Relaxed structures: I4/mmm CaO2(001) on I-42d CuInSe2(110)

9 cells of CaO2(001) on 2 of CuInSe2(110), with [120] along [1-11]; the film is strained by +2.3% and −3.7% in the plane and +1.1% along its normal. The learned potential PET-MAD placed the film on the substrate, for up to three pairs of terminations. DFT then relaxed up to 6 Å on each side of the interface, with the rest of the substrate held and the rest of the film rigid, and the same atoms of each slab alone.

The interface (54 Ca, 22 Cu, 22 In, 108 O and 44 Se atoms), relaxed in r2SCAN+rVV10:
250
Lattice="7.1032 0 0 2.323 13.3781 0 0 0 56" pbc="T T F"
Se 2.553 0.927 7.162
Se 7.266 7.616 7.162
Se 4.715 4.078 7.329
Se 2.325 10.767 7.329
In 5.195 6.515 8.034
In 2.805 13.204 8.034
Cu 2.667 3.074 8.05
Cu 7.38 9.763 8.05
Cu 3.309 0.126 9.271
Cu 8.022 6.815 9.271
Se 1.193 4.343 9.374
Se 5.906 11.032 9.374
In 5.916 3.265 9.476
In 3.526 9.954 9.476
Se 5.732 0.689 9.606
Se 3.342 7.378 9.606
Se 2.285 0.762 11.375
Se 6.998 7.451 11.375
In 2.359 3.377 11.498
Cu 4.705 6.684 11.482
In 7.072 10.066 11.498
Cu 9.418 13.373 11.482
Se 4.801 4.273 11.633
Se 2.411 10.962 11.633
Se 5.988 0.937 13.423
Se 3.598 7.626 13.423
In 3.552 0 13.546
Cu 5.908 3.345 13.546
In 1.161 6.689 13.546
Cu 3.518 10.034 13.546
Se 1.099 4.08 13.67
Se 5.812 10.769 13.67
Se 4.65 4.08 15.469
Se 2.26 10.769 15.469
In 0 0 15.592
Cu 2.357 3.345 15.592
In 4.713 6.689 15.592
Cu 7.07 10.034 15.592
Se 2.436 0.937 15.716
Se 7.149 7.626 15.716
Se 1.241 4.282 17.514
Se 5.954 10.971 17.514
Cu 3.552 0 17.638
In 5.908 3.345 17.638
Cu 1.161 6.689 17.638
In 3.518 10.034 17.638
Se 5.845 0.735 17.761
Se 3.455 7.424 17.761
Se 2.294 0.735 19.56
Se 7.007 7.424 19.56
Cu 0 0 19.683
In 2.357 3.345 19.683
Cu 4.713 6.689 19.683
In 7.07 10.034 19.683
Se 4.793 4.282 19.807
Se 2.403 10.971 19.807
Se 5.988 0.937 21.606
Se 3.598 7.626 21.606
In 3.552 0 21.729
Cu 5.908 3.345 21.729
In 1.161 6.689 21.729
Cu 3.518 10.034 21.729
Se 1.099 4.08 21.853
Se 5.812 10.769 21.853
Se 2.268 10.789 23.621
Se 4.647 4.049 23.668
In 7.101 0.024 23.785
Cu 2.328 3.364 23.818
In 4.684 6.65 23.763
Cu 7.089 10.029 23.773
Se 2.441 0.944 23.903
Se 7.112 7.617 23.885
Se 5.984 11.053 25.649
In 3.603 10.026 25.734
Se 1.214 4.295 25.752
Cu 3.503 0.106 25.887
In 5.884 3.357 25.879
Cu 8.076 6.718 25.912
Se 3.331 7.43 25.865
Se 5.842 0.743 25.962
Cu 4.943 6.493 27.258
In 7.386 9.658 27.298
Cu 2.737 13.182 27.322
In 2.411 3.199 27.801
Se 2.474 10.896 27.897
Se 2.485 0.658 27.951
Se 4.765 4.271 28.034
Se 7.007 7.268 27.96
O 1.555 3.751 29.755
O 5.193 1.962 30.5
O 3.486 6.535 30.505
O 6.247 12.222 30.543
O 0.912 0.333 30.57
O 7.723 7.982 30.637
O 4.843 9.435 30.581
O 6.302 5.166 30.723
O 1.951 10.802 30.688
Ca 3.113 1.001 30.939
O 2.345 3.314 30.946
Ca 1.397 5.719 31.089
Ca 5.581 7.271 31.231
Ca 7.275 2.556 31.271
Ca 4.447 4.133 31.406
Ca 2.721 8.633 31.419
Ca 4.056 11.558 31.38
Ca 6.958 10.104 31.513
Ca 8.286 13.03 31.47
O 5.057 1.846 31.997
O 3.548 6.278 31.99
O 6.142 12.32 32.043
O 1.021 0.502 32.065
O 6.652 4.633 32.079
O 7.733 7.85 32.142
O 4.816 9.37 32.087
O 1.947 10.903 32.194
O 3.001 1.374 33.903
O 7.263 2.815 33.895
O 4.248 4.252 33.892
O 1.453 5.745 33.892
O 5.614 7.226 33.893
O 2.732 8.755 33.908
O 6.885 10.287 33.922
O 4.011 11.761 33.911
O 8.199 13.264 33.912
Ca 6.457 4.95 34.51
Ca 0.943 0.485 34.568
Ca 5.142 1.973 34.612
Ca 3.546 6.406 34.613
Ca 7.764 7.87 34.614
Ca 6.149 12.383 34.648
Ca 4.866 9.366 34.68
Ca 1.964 10.863 34.66
Ca 2.245 3.413 34.862
O 3.081 1.098 35.379
O 7.286 2.584 35.379
O 4.387 4.071 35.379
O 1.488 5.557 35.379
O 5.692 7.044 35.379
O 2.793 8.53 35.379
O 6.998 10.017 35.379
O 4.099 11.503 35.379
O 8.303 12.989 35.379
O 0.977 0.356 37.224
O 5.182 1.843 37.224
O 2.283 3.329 37.224
O 6.487 4.816 37.224
O 3.588 6.302 37.224
O 7.793 7.789 37.224
O 4.894 9.275 37.224
O 1.995 10.761 37.224
O 6.199 12.248 37.224
Ca 3.081 1.1 37.978
Ca 7.285 2.586 37.978
Ca 4.386 4.073 37.978
Ca 1.488 5.559 37.978
Ca 5.692 7.046 37.978
Ca 2.793 8.532 37.978
Ca 6.997 10.019 37.978
Ca 4.099 11.505 37.978
Ca 8.303 12.992 37.978
O 0.979 0.355 38.732
O 5.184 1.841 38.732
O 2.285 3.328 38.732
O 6.489 4.814 38.732
O 3.59 6.301 38.732
O 7.794 7.787 38.732
O 4.896 9.273 38.732
O 1.997 10.76 38.732
O 6.201 12.246 38.732
O 3.079 1.099 40.578
O 7.284 2.586 40.578
O 4.385 4.072 40.578
O 1.486 5.559 40.578
O 5.691 7.045 40.578
O 2.792 8.532 40.578
O 6.996 10.018 40.578
O 4.097 11.505 40.578
O 8.301 12.991 40.578
Ca 0.979 0.357 41.332
Ca 5.183 1.843 41.332
Ca 2.284 3.33 41.332
Ca 6.489 4.816 41.332
Ca 3.59 6.303 41.332
Ca 7.794 7.789 41.332
Ca 4.895 9.275 41.332
Ca 1.996 10.762 41.332
Ca 6.201 12.248 41.332
O 3.081 1.098 42.086
O 7.286 2.584 42.086
O 4.387 4.071 42.086
O 1.488 5.557 42.086
O 5.692 7.044 42.086
O 2.793 8.53 42.086
O 6.998 10.017 42.086
O 4.099 11.503 42.086
O 8.303 12.989 42.086
O 0.977 0.356 43.932
O 5.182 1.843 43.932
O 2.283 3.329 43.932
O 6.487 4.816 43.932
O 3.588 6.302 43.932
O 7.793 7.789 43.932
O 4.894 9.275 43.932
O 1.995 10.761 43.932
O 6.199 12.248 43.932
Ca 3.078 1.104 44.668
Ca 7.283 2.591 44.668
Ca 4.384 4.077 44.668
Ca 1.485 5.564 44.668
Ca 5.689 7.05 44.668
Ca 2.79 8.537 44.668
Ca 6.995 10.023 44.668
Ca 4.096 11.509 44.668
Ca 8.3 12.996 44.668
O 0.977 0.362 45.433
O 5.181 1.848 45.433
O 2.282 3.335 45.433
O 6.487 4.821 45.433
O 3.588 6.308 45.433
O 7.792 7.794 45.433
O 4.893 9.28 45.433
O 1.994 10.767 45.433
O 6.199 12.253 45.433
O 3.077 1.101 47.31
O 7.281 2.588 47.31
O 4.382 4.074 47.31
O 1.484 5.561 47.31
O 5.688 7.047 47.31
O 2.789 8.534 47.31
O 6.993 10.02 47.31
O 4.094 11.507 47.31
O 8.299 12.993 47.31
Ca 0.978 0.355 48.002
Ca 5.182 1.841 48.002
Ca 2.283 3.328 48.002
Ca 6.488 4.814 48.002
Ca 3.589 6.301 48.002
Ca 7.793 7.787 48.002
Ca 4.894 9.274 48.002
Ca 1.995 10.76 48.002
Ca 6.2 12.247 48.002
O 3.083 1.091 48.822
O 7.288 2.577 48.822
O 4.389 4.064 48.822
O 1.49 5.55 48.822
O 5.694 7.037 48.822
O 2.796 8.523 48.822
O 7 10.009 48.822
O 4.101 11.496 48.822
O 8.305 12.982 48.822

The strained slab of I4/mmm CaO2(001) alone (54 Ca and 108 O atoms), relaxed in r2SCAN+rVV10:
162
Lattice="7.1032 0 0 2.323 13.3781 0 0 0 32" pbc="T T F"
O 0.93 0.483 6.883
O 5.134 1.97 6.883
O 2.234 3.457 6.883
O 6.439 4.943 6.882
O 3.541 6.428 6.883
O 7.745 7.914 6.884
O 4.846 9.4 6.883
O 1.948 10.887 6.883
O 6.152 12.373 6.883
Ca 3.052 1.168 7.691
Ca 7.256 2.655 7.692
Ca 4.357 4.142 7.69
Ca 1.458 5.628 7.691
Ca 5.663 7.114 7.693
Ca 2.764 8.601 7.692
Ca 6.968 10.087 7.691
Ca 4.07 11.573 7.692
Ca 8.274 13.059 7.691
O 0.961 0.394 8.386
O 5.165 1.879 8.387
O 2.267 3.366 8.386
O 6.47 4.853 8.386
O 3.57 6.34 8.387
O 7.775 7.827 8.387
O 4.877 9.314 8.387
O 1.978 10.8 8.387
O 6.182 12.287 8.386
O 2.987 1.355 10.237
O 7.192 2.842 10.236
O 4.294 4.328 10.237
O 1.394 5.814 10.236
O 5.598 7.302 10.237
O 2.7 8.788 10.237
O 6.904 10.274 10.236
O 4.005 11.761 10.237
O 8.209 13.247 10.237
Ca 0.93 0.486 10.96
Ca 5.134 1.973 10.956
Ca 2.235 3.46 10.957
Ca 6.44 4.945 10.963
Ca 3.541 6.432 10.959
Ca 7.745 7.919 10.957
Ca 4.846 9.405 10.96
Ca 1.947 10.892 10.959
Ca 6.152 12.378 10.96
O 3.076 1.106 11.708
O 7.28 2.592 11.708
O 4.381 4.079 11.708
O 1.482 5.565 11.708
O 5.686 7.051 11.708
O 2.788 8.538 11.708
O 6.992 10.024 11.708
O 4.093 11.511 11.708
O 8.297 12.997 11.708
O 0.972 0.364 13.554
O 5.176 1.851 13.554
O 2.277 3.337 13.554
O 6.481 4.823 13.554
O 3.582 6.31 13.554
O 7.787 7.796 13.554
O 4.888 9.283 13.554
O 1.989 10.769 13.554
O 6.193 12.256 13.554
Ca 3.075 1.108 14.308
Ca 7.279 2.594 14.308
Ca 4.381 4.081 14.308
Ca 1.482 5.567 14.308
Ca 5.686 7.053 14.308
Ca 2.787 8.54 14.308
Ca 6.992 10.026 14.308
Ca 4.093 11.513 14.308
Ca 8.297 12.999 14.308
O 0.973 0.362 15.062
O 5.178 1.849 15.062
O 2.279 3.335 15.062
O 6.483 4.822 15.062
O 3.584 6.308 15.062
O 7.789 7.795 15.062
O 4.89 9.281 15.062
O 1.991 10.768 15.062
O 6.195 12.254 15.062
O 3.074 1.107 16.908
O 7.278 2.594 16.908
O 4.379 4.08 16.908
O 1.48 5.567 16.908
O 5.685 7.053 16.908
O 2.786 8.54 16.908
O 6.99 10.026 16.908
O 4.091 11.512 16.908
O 8.296 12.999 16.908
Ca 0.973 0.364 17.662
Ca 5.177 1.851 17.662
Ca 2.278 3.337 17.662
Ca 6.483 4.824 17.662
Ca 3.584 6.31 17.662
Ca 7.788 7.797 17.662
Ca 4.889 9.283 17.662
Ca 1.991 10.77 17.662
Ca 6.195 12.256 17.662
O 3.076 1.106 18.416
O 7.28 2.592 18.416
O 4.381 4.079 18.416
O 1.482 5.565 18.416
O 5.686 7.051 18.416
O 2.788 8.538 18.416
O 6.992 10.024 18.416
O 4.093 11.511 18.416
O 8.297 12.997 18.416
O 0.972 0.364 20.262
O 5.176 1.851 20.262
O 2.277 3.337 20.262
O 6.481 4.823 20.262
O 3.582 6.31 20.262
O 7.787 7.796 20.262
O 4.888 9.283 20.262
O 1.989 10.769 20.262
O 6.193 12.256 20.262
Ca 3.072 1.112 20.998
Ca 7.277 2.599 20.998
Ca 4.378 4.085 20.998
Ca 1.479 5.571 20.998
Ca 5.683 7.058 20.998
Ca 2.784 8.544 20.998
Ca 6.989 10.031 20.998
Ca 4.09 11.517 20.998
Ca 8.294 13.004 20.998
O 0.971 0.37 21.763
O 5.175 1.856 21.763
O 2.276 3.342 21.763
O 6.481 4.829 21.763
O 3.582 6.315 21.763
O 7.786 7.802 21.763
O 4.887 9.288 21.763
O 1.988 10.775 21.763
O 6.193 12.261 21.763
O 3.071 1.109 23.639
O 7.275 2.596 23.639
O 4.377 4.082 23.639
O 1.478 5.569 23.639
O 5.682 7.055 23.639
O 2.783 8.541 23.639
O 6.987 10.028 23.639
O 4.088 11.514 23.639
O 8.293 13.001 23.639
Ca 0.972 0.363 24.331
Ca 5.176 1.849 24.331
Ca 2.277 3.336 24.331
Ca 6.482 4.822 24.331
Ca 3.583 6.309 24.331
Ca 7.787 7.795 24.331
Ca 4.888 9.281 24.331
Ca 1.99 10.768 24.331
Ca 6.194 12.254 24.331
O 3.078 1.099 25.151
O 7.282 2.585 25.151
O 4.383 4.072 25.151
O 1.484 5.558 25.151
O 5.689 7.044 25.151
O 2.79 8.531 25.151
O 6.994 10.017 25.151
O 4.095 11.504 25.151
O 8.3 12.99 25.151
